Relaxed structures: Rb2GeF4Br2

In Rb2GeF4Br2, a fraction x of the Rb atoms was replaced by Cs. Every composition used one cell of 9 atoms with 2 of these sites, and the atoms and the lattice relaxed.

Rb2GeF4Br2 (I4/mmm), relaxed in HSE06 (our DFT code):
{"group": "I4/mmm", "cell": {"a": 7.17, "c": 9.062}, "sites": [["Br", "4e", 0, 0, 0.2728], ["F", "8i", 0, 0.2515, 0], ["Ge", "2a", 0, 0, 0], ["Rb", "4d", 0, 0.5, 0.25]]}

Rb2GeF4Br2 (I4/mmm), relaxed in LDA (GPAW):
{"group": "I4/mmm", "cell": {"a": 6.867, "c": 8.578}, "sites": [["Br", "4e", 0, 0, 0.2852], ["F", "8i", 0, 0.2635, 0], ["Ge", "2a", 0, 0, 0], ["Rb", "4d", 0, 0.5, 0.25]]}

Rb2GeF4Br2 (I4/mmm), relaxed in TM (VASP):
{"group": "I4/mmm", "cell": {"a": 7.031, "c": 8.836}, "sites": [["Br", "4e", 0, 0, 0.2791], ["F", "8i", 0, 0.2604, 0], ["Ge", "2a", 0, 0, 0], ["Rb", "4d", 0, 0.5, 0.25]]}

Rb2GeF4Br2 (I4/mmm), relaxed in r2SCAN+SOC (our DFT code):
{"group": "I4/mmm", "cell": {"a": 7.091, "c": 8.945}, "sites": [["Br", "4e", 0, 0, 0.2775], ["F", "8i", 0, 0.2544, 0], ["Ge", "2a", 0, 0, 0], ["Rb", "4d", 0, 0.5, 0.25]]}

Rb2GeF4Br2 (I4/mmm), relaxed in HSE12s (our DFT code):
{"group": "I4/mmm", "cell": {"a": 7.134, "c": 8.999}, "sites": [["Br", "4e", 0, 0, 0.2738], ["F", "8i", 0, 0.2505, 0], ["Ge", "2a", 0, 0, 0], ["Rb", "4d", 0, 0.5, 0.25]]}

CsRbGeF4Br2 (I-4m2), relaxed in PBEsol (our DFT code):
{"group": "I-4m2", "cell": {"a": 7.241, "c": 9.179}, "sites": [["Br", "4e", 0, 0, 0.2693], ["Cs", "2c", 0, 0.5, 0.25], ["F", "8i", 0, 0.2512, 0.9953], ["Ge", "2a", 0, 0, 0], ["Rb", "2d", 0, 0.5, 0.75]]}

CsRbGeF4Br2 (I-4m2), relaxed in r2SCAN (our DFT code):
{"group": "I-4m2", "cell": {"a": 7.301, "c": 9.13}, "sites": [["Br", "4e", 0, 0, 0.2724], ["Cs", "2c", 0, 0.5, 0.25], ["F", "8i", 0, 0.2469, 0.995], ["Ge", "2a", 0, 0, 0], ["Rb", "2d", 0, 0.5, 0.75]]}

CsRbGeF4Br2 (I-4m2), relaxed in LDA (GPAW):
{"group": "I-4m2", "cell": {"a": 7.063, "c": 8.715}, "sites": [["Br", "4e", 0, 0, 0.2811], ["Cs", "2c", 0, 0.5, 0.25], ["F", "8i", 0, 0.2561, 0.9934], ["Ge", "2a", 0, 0, 0], ["Rb", "2d", 0, 0.5, 0.75]]}

CsRbGeF4Br2 (I-4m2), relaxed in TM (VASP):
{"group": "I-4m2", "cell": {"a": 7.236, "c": 9.003}, "sites": [["Br", "4e", 0, 0, 0.2743], ["Cs", "2c", 0, 0.5, 0.25], ["F", "8i", 0, 0.253, 0.9943], ["Ge", "2a", 0, 0, 0], ["Rb", "2d", 0, 0.5, 0.75]]}

CsRbGeF4Br2 (I-4m2), relaxed in r2SCAN+SOC (our DFT code):
{"group": "I-4m2", "cell": {"a": 7.301, "c": 9.128}, "sites": [["Br", "4e", 0, 0, 0.2725], ["Cs", "2c", 0, 0.5, 0.25], ["F", "8i", 0, 0.2469, 0.995], ["Ge", "2a", 0, 0, 0], ["Rb", "2d", 0, 0.5, 0.75]]}

CsRbGeF4Br2 (I-4m2), relaxed in HSE12s (our DFT code):
{"group": "I-4m2", "cell": {"a": 7.32, "c": 9.23}, "sites": [["Br", "4e", 0, 0, 0.2677], ["Cs", "2c", 0, 0.5, 0.25], ["F", "8i", 0, 0.2439, 0.9958], ["Ge", "2a", 0, 0, 0], ["Rb", "2d", 0, 0.5, 0.75]]}

Cs2GeF4Br2 (I4/mmm), relaxed in PBEsol (our DFT code):
{"group": "I4/mmm", "cell": {"a": 7.376, "c": 9.416}, "sites": [["Br", "4e", 0, 0, 0.2629], ["Cs", "4d", 0, 0.5, 0.25], ["F", "8i", 0, 0.2465, 0], ["Ge", "2a", 0, 0, 0]]}

Cs2GeF4Br2 (I4/mmm), relaxed in r2SCAN (our DFT code):
{"group": "I4/mmm", "cell": {"a": 7.469, "c": 9.333}, "sites": [["Br", "4e", 0, 0, 0.2668], ["Cs", "4d", 0, 0.5, 0.25], ["F", "8i", 0, 0.2413, 0], ["Ge", "2a", 0, 0, 0]]}

Cs2GeF4Br2 (I4/mmm), relaxed in r2SCAN+SOC (our DFT code):
{"group": "I4/mmm", "cell": {"a": 7.469, "c": 9.332}, "sites": [["Br", "4e", 0, 0, 0.2669], ["Cs", "4d", 0, 0.5, 0.25], ["F", "8i", 0, 0.2413, 0], ["Ge", "2a", 0, 0, 0]]}

Cs2GeF4Br2 (I4/mmm), relaxed in HSE12s (our DFT code):
{"group": "I4/mmm", "cell": {"a": 7.469, "c": 9.465}, "sites": [["Br", "4e", 0, 0, 0.2615], ["Cs", "4d", 0, 0.5, 0.25], ["F", "8i", 0, 0.2389, 0], ["Ge", "2a", 0, 0, 0]]}

Cs2GeF4Br2 (I4/mmm), relaxed in LDA (SIESTA):
{"group": "I4/mmm", "cell": {"a": 7.215, "c": 8.859}, "sites": [["Br", "4e", 0, 0, 0.2797], ["Cs", "4d", 0, 0.5, 0.25], ["F", "8i", 0, 0.2529, 0], ["Ge", "2a", 0, 0, 0]]}
